Relaxed structures from a DFT study of gaseous SiH2(thf); name: dihydrido(tetrahydrofuran)silicon

They can include metastable forms and fragments. An ion may have rearranged or come apart. Learned potentials proposed many of the starting structures.

The neutral form of SiH2(thf) (4 C, 10 H, 1 O and 1 Si atoms, singlet), relaxed in ωB97X-D3(BJ):
16
pbc="F F F"
Si -2.645 -0.352 -0.546
H -2.37 -1.446 -1.569
H -2.431 -1.282 0.653
C 1.182 1.113 0.297
C 1.353 -0.401 0.466
C 0.281 -0.972 -0.456
O -0.735 0.071 -0.541
C -0.328 1.249 0.203
H 1.6 1.693 1.132
H 1.655 1.458 -0.635
H 1.152 -0.691 1.509
H 2.359 -0.757 0.201
H 0.639 -1.149 -1.481
H -0.209 -1.878 -0.076
H -0.689 2.124 -0.352
H -0.814 1.22 1.193

The cation of SiH2(thf) (4 C, 10 H, 1 O and 1 Si atoms, charge +1, doublet), relaxed in ωB97X-D3(BJ):
16
pbc="F F F"
Si -2.347 -0.529 -0.936
H -2.4 -2.01 -0.923
H -3.248 0.166 0.011
C 1.109 1.114 0.311
C 1.506 -0.366 0.366
C 0.453 -1.046 -0.484
O -0.766 -0.216 -0.221
C -0.402 1.083 0.434
H 1.557 1.704 1.122
H 1.409 1.567 -0.647
H 1.472 -0.746 1.398
H 2.514 -0.548 -0.033
H 0.648 -0.98 -1.564
H 0.197 -2.072 -0.193
H -0.934 1.875 -0.109
H -0.766 1.005 1.467

The anion of SiH2(thf) (4 C, 10 H, 1 O and 1 Si atoms, charge -1, doublet), relaxed in ωB97X-D3(BJ):
16
pbc="F F F"
Si -3.245 -0.165 0.988
H -2.437 -0.447 -0.303
H -2.326 -1.081 1.836
C 0.558 0.608 0.805
C 0.736 -0.847 0.315
C 0.771 -0.707 -1.215
O 1.179 0.636 -1.475
C 0.486 1.415 -0.498
H -0.366 0.723 1.393
H 1.415 0.93 1.419
H -0.104 -1.478 0.639
H 1.676 -1.282 0.692
H 1.489 -1.378 -1.713
H -0.237 -0.878 -1.634
H 0.975 2.401 -0.448
H -0.569 1.549 -0.802

The neutral form of SiH(thf) (4 C, 9 H, 1 O and 1 Si atoms, doublet), relaxed in ωB97X-D3(BJ):
15
pbc="F F F"
Si -0.508 -1.98 -2.065
H -1.48 -2.708 -1.135
C -0.493 1.019 0.785
C 1.02 0.927 0.562
C 1.104 0.042 -0.67
O 0.019 -0.904 -0.492
C -0.979 -0.384 0.433
H -0.764 1.304 1.812
H -0.934 1.758 0.098
H 1.513 0.439 1.418
H 1.495 1.905 0.403
H 2.03 -0.54 -0.765
H 0.927 0.599 -1.605
H -0.999 -1.066 1.296
H -1.952 -0.41 -0.075

The cation of SiH(thf) (4 C, 9 H, 1 O and 1 Si atoms, charge +1, singlet), relaxed in ωB97X-D3(BJ):
15
pbc="F F F"
Si -0.955 -2.588 -0.624
H -1.984 -2.463 0.477
C -0.109 1.285 0.48
C 1.206 0.797 -0.139
C 0.763 -0.335 -1.041
O -0.377 -0.949 -0.274
C -0.854 0.003 0.795
H 0.045 1.883 1.389
H -0.677 1.897 -0.238
H 1.897 0.428 0.635
H 1.722 1.579 -0.712
H 1.496 -1.135 -1.205
H 0.338 0.005 -1.995
H -0.565 -0.456 1.749
H -1.945 0.05 0.702

The anion of SiH(thf) (4 C, 9 H, 1 O and 1 Si atoms, charge -1, triplet), relaxed in ωB97X-D3(BJ):
15
pbc="F F F"
Si -1.17 1.265 -3.147
H -1.095 -0.082 -2.371
C -0.458 0.772 0.711
C 0.952 0.627 0.094
C 1.153 -0.893 0.02
O 0.304 -1.445 1.027
C -0.899 -0.681 0.94
H -0.422 1.327 1.663
H -1.14 1.294 0.022
H 1.717 1.093 0.736
H 0.998 1.088 -0.905
H 2.182 -1.223 0.231
H 0.848 -1.268 -0.974
H -1.466 -0.841 1.871
H -1.504 -1.033 0.083
